Relaxed structures from a DFT study of interstitial Si in SiC (F-43m)

They can include metastable forms and reference structures, such as a clean host or a free molecule. Learned potentials proposed many of the starting structures, and made any amorphous part.

A periodic cell (C128Si129, charge +3, net moment 1 μB), relaxed in r2SCAN:
257
Lattice="-8.7134 8.7134 8.7134 8.7134 -8.7134 8.7134 8.7134 8.7134 -8.7134" pbc="T T T"
Si 8.695 6.54 -6.501
Si 6.529 8.719 -6.529
C 7.617 5.443 -5.439
C 5.448 7.622 -5.448
C 5.448 11.976 -5.449
Si 4.358 4.365 -4.358
Si 8.711 4.355 -4.35
Si 6.53 6.536 -4.35
Si 4.358 8.707 -4.358
Si 6.539 10.886 -4.356
Si 10.89 6.535 -4.346
C 3.267 3.27 -3.268
C 7.62 3.264 -3.265
C 11.979 3.268 -3.266
C 5.444 5.447 -3.266
C 9.8 5.445 -3.266
C 3.268 7.623 -3.268
C 7.624 7.623 -3.266
C 5.451 9.795 -3.27
C 3.284 11.95 -3.284
Si 4.376 2.208 -2.18
Si 8.719 2.182 -2.179
Si 13.063 2.182 -2.176
Si 2.178 4.366 -2.178
Si 6.538 4.363 -2.179
Si 10.891 4.357 -2.177
Si 4.355 6.535 -2.178
Si 8.713 6.535 -2.177
Si 2.177 8.703 -2.177
Si 6.538 8.707 -2.176
Si 4.374 10.858 -2.173
Si 2.172 12.872 -2.172
Si 2.154 15.226 -2.155
C 3.291 1.122 -1.068
C 7.631 1.096 -1.086
C 11.979 1.089 -1.09
C 1.088 3.272 -1.088
C 5.452 3.275 -1.086
C 9.803 3.269 -1.089
C 3.267 5.447 -1.088
C 7.624 5.447 -1.089
C 1.087 7.623 -1.087
C 5.444 7.623 -1.09
C 3.268 9.797 -1.088
C 1.069 11.946 -1.069
C 5.44 11.983 -1.097
Si -0.029 0.041 0.029
Si 4.372 0.017 0.014
Si 8.719 0.001 0.002
Si 13.06 0.003 0.003
Si 2.173 2.208 0.017
Si 6.539 2.183 0.001
Si 10.89 2.175 -0.006
Si 15.24 2.184 0.005
Si -0.003 4.365 0.003
Si 4.357 4.363 0.002
Si 8.71 4.355 -0.007
Si 2.177 6.535 0
Si 6.531 6.534 -0.006
Si -0.002 8.707 0.002
Si 4.358 8.705 0.003
Si 2.182 10.858 0.018
Si 6.539 10.885 0.005
Si -0.009 13.063 0.008
Si 2.171 15.242 0.199
C 3.284 -1.072 1.12
C 7.63 -1.086 1.096
C 11.979 -1.091 1.089
C 1.097 1.084 1.088
C 5.448 1.092 1.095
C 9.804 1.091 1.092
C 14.16 1.087 1.088
C -1.088 3.265 1.088
C 3.27 3.274 1.096
C 7.625 3.27 1.092
C 11.983 3.261 1.083
C 1.09 5.447 1.089
C 5.447 5.448 1.092
C 9.801 5.445 1.086
C -1.093 7.623 1.093
C 3.265 7.623 1.089
C 7.617 7.627 1.083
C 1.085 9.796 1.096
C 5.443 9.804 1.088
C -1.091 11.98 1.09
C 3.261 11.989 1.081
C 1.069 14.14 1.125
C -1.082 16.332 1.081
Si 10.887 4.34 2.15
Si 8.696 6.531 2.15
Si 4.374 -2.183 2.213
Si 8.719 -2.179 2.182
Si 13.063 -2.177 2.183
Si 2.173 0.018 2.213
Si 6.539 0 2.185
Si 10.889 -0.006 2.176
Si -0.005 2.184 2.186
Si 4.356 2.183 2.185
Si 8.708 2.171 2.174
Si 13.069 2.173 2.174
Si -2.175 4.357 2.174
Si 2.176 4.363 2.182
Si 6.527 4.352 2.174
Si 0.005 6.536 2.175
Si 4.35 6.534 2.176
Si -2.176 8.719 2.175
Si 2.178 8.707 2.183
Si 6.528 8.714 2.174
Si -0.001 10.888 2.183
Si 4.361 10.887 2.184
Si -2.183 13.07 2.183
Si 2.182 13.053 2.212
C 3.268 -3.268 3.274
C 7.622 -3.265 3.266
C 11.979 -3.267 3.269
C 1.087 -1.088 3.274
C 5.451 -1.086 3.275
C 9.803 -1.09 3.269
C -1.088 1.087 3.267
C 3.27 1.095 3.275
C 7.625 1.091 3.27
C 11.983 1.082 3.262
C 1.09 3.266 3.266
C 5.446 3.27 3.27
C 9.81 3.27 3.273
C -1.082 5.443 3.261
C 3.265 5.447 3.269
C 7.625 5.454 3.273
C -3.277 7.617 3.276
C 1.089 7.623 3.269
C 5.438 7.628 3.262
C -1.092 9.801 3.27
C 3.264 9.806 3.265
C 7.618 9.806 3.265
C -3.27 11.979 3.27
C 1.085 11.974 3.275
Si 10.874 6.518 4.147
Si 10.886 2.145 4.339
Si -4.341 4.344 4.341
Si 8.684 4.328 4.316
Si -2.15 6.537 4.337
Si 6.501 6.53 4.339
Si -4.329 8.742 4.329
Si 4.358 -4.359 4.366
Si 8.712 -4.35 4.356
Si 6.538 -2.18 4.363
Si 10.891 -2.179 4.358
Si -0.003 0.003 4.366
Si 4.358 0.002 4.364
Si 8.71 -0.009 4.355
Si 2.176 2.182 4.363
Si 6.529 2.173 4.352
Si 0.006 4.356 4.356
Si 4.347 4.355 4.355
Si 2.177 6.535 4.358
Si 0.007 8.715 4.355
Si 4.349 8.715 4.356
Si -2.176 10.895 4.352
Si 2.178 10.888 4.363
Si 6.528 10.897 4.357
C 7.617 -5.439 5.444
C 5.444 -3.266 5.448
C 9.801 -3.267 5.446
C 3.268 -1.088 5.448
C 7.624 -1.09 5.448
C 1.09 1.089 5.448
C 5.448 1.092 5.449
C 9.801 1.084 5.445
C -1.083 3.261 5.444
C 3.266 3.268 5.448
C -3.235 5.425 5.422
C 1.089 5.445 5.446
C 5.439 5.445 5.445
C -1.087 7.625 5.446
C 3.266 7.625 5.446
C 7.593 7.641 5.43
C 1.089 9.802 5.448
C 5.438 9.809 5.443
C 7.632 3.276 5.452
C 9.833 5.477 5.455
C -5.495 7.576 5.494
C -3.277 9.794 5.454
Si 8.696 -6.506 6.54
Si 6.531 -4.351 6.537
Si 4.355 -2.178 6.536
Si 8.713 -2.179 6.536
Si 2.178 0 6.536
Si 6.53 -0.006 6.535
Si 8.695 2.145 6.531
Si 0.005 2.175 6.537
Si 4.35 2.175 6.535
Si -2.15 4.34 6.54
Si 6.501 4.339 6.531
Si 2.177 4.357 6.536
Si 0.009 6.535 6.536
Si 4.345 6.535 6.536
Si 8.515 6.529 6.542
Si -2.15 8.733 6.533
Si 2.177 8.713 6.536
Si 6.501 8.732 6.54
Si -4.147 6.518 6.553
Si -6.553 8.924 6.553
C 5.447 -5.448 7.623
C 3.267 -3.268 7.624
C 7.624 -3.267 7.624
C 1.088 -1.088 7.624
C 5.444 -1.09 7.624
C -1.092 1.091 7.623
C 3.265 1.088 7.624
C 7.617 1.083 7.628
C 1.089 3.269 7.624
C 5.438 3.261 7.628
C -1.086 5.445 7.625
C 3.265 5.445 7.626
C 7.588 5.426 7.644
C -5.455 5.477 7.593
C -7.594 7.616 7.593
C -3.236 7.649 7.645
C 1.089 7.625 7.625
C 5.439 7.625 7.626
C 7.625 9.798 7.616
Si 4.357 -4.358 8.707
Si 2.178 -2.178 8.704
Si 6.538 -2.177 8.708
Si -0.002 0.001 8.707
Si 4.358 0.002 8.706
Si 2.179 2.182 8.708
Si 6.53 2.174 8.714
Si -4.316 4.328 8.742
Si 0.007 4.355 8.716
Si 4.35 4.355 8.715
Si -2.15 6.531 8.731
Si 2.177 6.535 8.714
Si 6.501 6.54 8.732
C 5.452 -3.27 9.795
C 3.267 -1.089 9.8
C 1.085 1.096 9.795
C 5.443 1.087 9.805
C -1.093 3.27 9.801
C 3.265 3.264 9.807
C 1.089 5.447 9.802
C 5.439 5.443 9.81
C -3.273 5.454 9.801
Si 4.376 -2.176 10.863
Si 2.18 0.02 10.863
Si -0.001 2.183 10.888
Si 4.362 2.182 10.889
Si -2.174 4.352 10.9
Si 2.179 4.363 10.889
C 3.291 -3.288 11.948
C 1.068 -1.065 11.949
C 3.259 1.081 11.99
C -3.271 3.27 11.98
C 1.085 3.275 11.974
Si -0.014 0.017 13.054
Si 2.18 2.208 13.051
C 1.068 1.122 14.135

A periodic cell (C128Si129, charge +2, net moment 2 μB), relaxed in r2SCAN:
257
Lattice="-8.7134 8.7134 8.7134 8.7134 -8.7134 8.7134 8.7134 8.7134 -8.7134" pbc="T T T"
Si 8.696 6.538 -6.511
C 7.617 5.443 -5.439
C 5.448 7.622 -5.449
Si 4.357 4.363 -4.357
Si 8.711 4.356 -4.351
Si 6.531 6.536 -4.351
Si 4.357 8.708 -4.358
Si 6.537 10.888 -4.357
Si 10.89 6.534 -4.349
C 3.267 3.27 -3.268
C 7.621 3.265 -3.266
C 11.978 3.268 -3.267
C 5.444 5.447 -3.266
C 9.801 5.445 -3.266
C 3.267 7.623 -3.268
C 7.624 7.623 -3.267
C 5.451 9.795 -3.27
C 3.287 11.948 -3.285
Si 4.373 2.203 -2.18
Si 8.718 2.181 -2.179
Si 13.064 2.181 -2.177
Si 6.537 4.362 -2.179
Si 10.891 4.357 -2.178
Si 4.355 6.535 -2.178
Si 8.713 6.535 -2.178
Si 2.177 8.706 -2.178
Si 6.537 8.708 -2.177
Si 4.373 10.863 -2.176
C 3.289 1.121 -1.066
C 7.631 1.096 -1.086
C 1.087 3.27 -1.088
C 5.451 3.275 -1.086
C 9.803 3.268 -1.09
C 3.267 5.446 -1.088
C 7.624 5.447 -1.09
C 1.087 7.623 -1.088
C 5.444 7.623 -1.09
C 3.267 9.799 -1.088
C 1.07 11.948 -1.068
C 5.435 11.987 -1.094
Si -0.018 0.027 0.028
Si 4.372 0.017 0.017
Si 8.718 0.001 0.002
Si 13.063 0.001 0.002
Si 2.175 2.203 0.018
Si 6.538 2.183 0.001
Si 10.89 2.175 -0.005
Si 15.244 2.179 0.005
Si -0.002 4.363 0.002
Si 4.357 4.362 0.002
Si 8.71 4.355 -0.006
Si 2.177 6.535 0
Si 6.531 6.534 -0.005
Si -0.003 8.708 0.002
Si 4.357 8.707 0.002
Si 2.18 10.863 0.018
Si 6.535 10.889 0.005
Si -0.009 13.062 0.012
Si 2.174 15.245 0.202
C 3.289 -1.067 1.122
C 7.631 -1.086 1.096
C 1.096 1.085 1.086
C 5.45 1.095 1.095
C 9.804 1.09 1.091
C 14.159 1.087 1.087
C -1.089 3.265 1.087
C 3.269 3.275 1.096
C 7.625 3.27 1.091
C 11.983 3.261 1.083
C 1.089 5.447 1.089
C 5.446 5.448 1.091
C 9.8 5.445 1.083
C -1.093 7.622 1.093
C 3.265 7.623 1.089
C 7.617 7.627 1.083
C 1.085 9.795 1.096
C 5.442 9.804 1.087
C 3.261 11.987 1.08
C 1.065 14.136 1.123
Si 10.885 4.342 2.15
Si 4.373 -2.181 2.204
Si 8.718 -2.179 2.182
Si 13.064 -2.178 2.182
Si 2.175 0.017 2.204
Si 6.538 0.001 2.183
Si 10.89 -0.005 2.176
Si 15.244 0.004 2.18
Si -0.005 2.181 2.182
Si 4.356 2.183 2.183
Si 8.709 2.173 2.174
Si 13.07 2.174 2.174
Si 2.176 4.362 2.182
Si 6.529 4.354 2.174
Si 0.004 6.536 2.176
Si 4.35 6.534 2.176
Si 8.697 6.529 2.15
Si 2.178 8.708 2.182
Si 6.529 8.714 2.174
Si -0.002 10.888 2.182
Si 4.36 10.889 2.18
Si 2.18 13.054 2.203
C 3.267 -3.268 3.271
C 7.621 -3.266 3.266
C 11.978 -3.267 3.269
C 1.087 -1.089 3.271
C 5.451 -1.086 3.276
C 9.803 -1.09 3.269
C -1.089 1.087 3.266
C 3.269 1.096 3.276
C 7.625 1.091 3.27
C 11.983 1.083 3.262
C 1.089 3.265 3.266
C 5.446 3.27 3.27
C 9.808 3.27 3.271
C 14.159 3.264 3.265
C -1.084 5.443 3.261
C 3.265 5.447 3.269
C 7.626 5.452 3.271
C 1.088 7.623 3.269
C 5.438 7.627 3.262
C -1.092 9.8 3.27
C 3.265 9.806 3.265
C 7.62 9.804 3.265
C -3.271 11.979 3.27
C 1.086 11.974 3.275
Si 10.87 6.515 4.165
Si 10.885 2.15 4.342
Si -4.346 4.348 4.349
Si 8.686 4.33 4.33
Si -2.156 6.538 4.341
Si 6.505 6.529 4.342
Si -4.331 8.741 4.34
Si 4.357 -4.358 4.363
Si 8.711 -4.352 4.356
Si 6.537 -2.179 4.363
Si 10.891 -2.179 4.358
Si -0.002 0.002 4.363
Si 4.357 0.001 4.363
Si 8.71 -0.007 4.355
Si 2.176 2.181 4.363
Si 6.529 2.173 4.354
Si 0.004 4.356 4.356
Si 4.349 4.355 4.355
Si 2.177 6.535 4.358
Si 0.005 8.715 4.356
Si 4.35 8.715 4.355
Si -2.177 10.895 4.354
Si 2.178 10.889 4.362
Si 6.53 10.894 4.356
C 7.617 -5.439 5.444
C 5.444 -3.266 5.447
C 9.801 -3.267 5.446
C 3.267 -1.089 5.447
C 7.624 -1.09 5.448
C 1.089 1.088 5.447
C 5.446 1.091 5.449
C 9.8 1.083 5.445
C -1.084 3.261 5.444
C 3.265 3.268 5.448
C -3.235 5.423 5.423
C 1.089 5.445 5.446
C 5.439 5.445 5.445
C -1.087 7.625 5.446
C 3.265 7.625 5.445
C 7.59 7.645 5.428
C 1.089 9.802 5.447
C 5.437 9.809 5.443
C 7.626 3.27 5.453
C 9.814 5.458 5.458
C -5.473 7.598 5.488
C -3.273 9.799 5.454
Si 8.696 -6.511 6.538
Si 6.531 -4.352 6.536
Si 10.89 -4.35 6.535
Si 4.355 -2.179 6.535
Si 8.713 -2.179 6.536
Si 2.177 -0.001 6.535
Si 6.531 -0.005 6.535
Si 8.697 2.15 6.53
Si 0.004 2.175 6.536
Si 4.35 2.175 6.535
Si 10.87 4.164 6.515
Si -2.156 4.341 6.538
Si 6.505 4.342 6.53
Si 2.177 4.357 6.536
Si -4.156 6.532 6.532
Si 0.006 6.534 6.535
Si 4.348 6.535 6.535
Si 8.52 6.515 6.515
Si 10.874 6.519 6.519
Si -2.155 8.731 6.533
Si 2.177 8.713 6.535
Si 6.505 8.731 6.538
C 5.448 -5.449 7.623
C 3.267 -3.269 7.624
C 7.624 -3.267 7.623
C 1.087 -1.088 7.624
C 5.444 -1.091 7.624
C -1.093 1.092 7.623
C 3.265 1.088 7.624
C 7.617 1.083 7.627
C 1.088 3.269 7.623
C 5.438 3.261 7.627
C -1.087 5.445 7.625
C 3.265 5.445 7.626
C 7.59 5.428 7.645
C -5.473 5.488 7.598
C -7.583 7.598 7.599
C -3.237 7.647 7.647
C 1.088 7.624 7.625
C 5.441 7.625 7.625
C 3.265 9.802 7.623
C 7.629 9.793 7.619
Si 4.357 -4.359 8.709
Si 2.177 -2.178 8.706
Si 6.537 -2.178 8.709
Si -0.003 0.002 8.709
Si 4.357 0.001 8.707
Si 2.178 2.182 8.709
Si 6.529 2.174 8.715
Si -4.331 4.34 8.741
Si 0.005 4.356 8.715
Si 4.35 4.355 8.716
Si -2.155 6.533 8.731
Si 2.177 6.535 8.713
Si 6.505 6.537 8.732
C 5.451 -3.271 9.795
C 3.267 -1.089 9.799
C 1.085 1.096 9.795
C 5.442 1.087 9.804
C -1.092 3.269 9.801
C 3.265 3.264 9.806
C 7.62 3.264 9.804
C 1.089 5.447 9.802
C 5.437 5.443 9.81
C -3.273 5.454 9.799
C 3.265 7.623 9.802
C 7.629 7.619 9.794
Si 6.537 -4.358 10.888
Si 4.373 -2.176 10.863
Si 2.18 0.018 10.863
Si 6.535 0.004 10.889
Si -0.002 2.181 10.888
Si 4.36 2.179 10.889
Si -2.177 4.353 10.895
Si 2.178 4.362 10.889
Si 6.53 4.356 10.895
C 3.287 -3.286 11.948
C 1.07 -1.068 11.948
C 5.435 -1.095 11.988
C 3.261 1.08 11.988
C -3.271 3.269 11.979
C 1.086 3.274 11.975
Si -0.009 0.012 13.062
Si 2.18 2.202 13.054
C 1.065 1.123 14.137
Si 2.174 0.202 15.246
